Relaxed crystal structures

Ta2MoS6 (P-62m), relaxed in r2SCAN:
{"group": "P-62m", "cell": {"a": 5.707, "c": 6.967}, "sites": [["Mo", "1a", 0, 0, 0], ["Ta", "2c", "1/3", "2/3", 0], ["S", "6i", 0.3286, 0, 0.2215]]}

TaSbS2 (P-6m2), relaxed in r2SCAN:
{"group": "P-6m2", "cell": {"a": 3.347, "c": 8.608}, "sites": [["Sb", "1a", 0, 0, 0], ["Ta", "1d", "1/3", "2/3", 0.5], ["S", "2g", 0, 0, 0.3213]]}

Ta2MoS6 (Cm), relaxed in r2SCAN:
{"group": "Cm", "cell": {"a": 17.087, "b": 3.289, "c": 6.654, "beta": 106.71}, "sites": [["Mo", "2a", 0, 0, 0], ["Ta", "2a", 0.3428, 0, -0.0002], ["Ta", "2a", 0.6631, 0, 0.0002], ["S", "2a", 0.1371, 0, 0.245], ["S", "2a", 0.0824, 0, 0.7555], ["S", "2a", 0.4762, 0, 0.2475], ["S", "2a", 0.4207, 0, 0.7523], ["S", "2a", 0.8044, 0, 0.2382], ["S", "2a", 0.751, 0, 0.7621]]}

TaMo2S6 (P3m1), relaxed in r2SCAN:
{"group": "P3m1", "cell": {"a": 3.239, "c": 19.211}, "sites": [["Ta", "1a", 0, 0, 0], ["S", "1b", "1/3", "2/3", 0.0824], ["S", "1b", "1/3", "2/3", 0.9175], ["Mo", "1b", "1/3", "2/3", 0.3326], ["S", "1c", "2/3", "1/3", 0.2527], ["S", "1c", "2/3", "1/3", 0.4124], ["Mo", "1c", "2/3", "1/3", 0.6661], ["S", "1a", 0, 0, 0.5862], ["S", "1a", 0, 0, 0.746]]}

Ta2SbS4 (R3m), relaxed in r2SCAN:
{"group": "R3m", "cell": {"a": 3.346, "c": 44.368}, "sites": [["Sb", "3a", 0, 0, 0], ["Ta", "3a", 0, 0, 0.4302], ["Ta", "3a", 0, 0, 0.2365], ["S", "3a", 0, 0, 0.0619], ["S", "3a", 0, 0, 0.9381], ["S", "3a", 0, 0, 0.1313], ["S", "3a", 0, 0, 0.8687]]}

TaMoS4 (Pmm2), relaxed in r2SCAN:
{"group": "Pmm2", "cell": {"a": 3.275, "b": 6.975, "c": 5.677}, "sites": [["Ta", "1a", 0, 0, 0], ["Mo", "1c", 0.5, 0, 0.5058], ["S", "2g", 0, 0.2187, 0.3409], ["S", "2h", 0.5, 0.2224, 0.8342]]}

TaMo2S6 (Cm), relaxed in r2SCAN:
{"group": "Cm", "cell": {"a": 16.9, "b": 3.252, "c": 6.569, "beta": 106.64}, "sites": [["Ta", "2a", 0, 0, 0], ["Mo", "2a", 0.3334, 0, 0.0003], ["Mo", "2a", 0.6703, 0, 0.0003], ["S", "2a", 0.1415, 0, 0.243], ["S", "2a", 0.0876, 0, 0.7576], ["S", "2a", 0.4714, 0, 0.2472], ["S", "2a", 0.4164, 0, 0.7534], ["S", "2a", 0.8065, 0, 0.2429], ["S", "2a", 0.7525, 0, 0.7577]]}
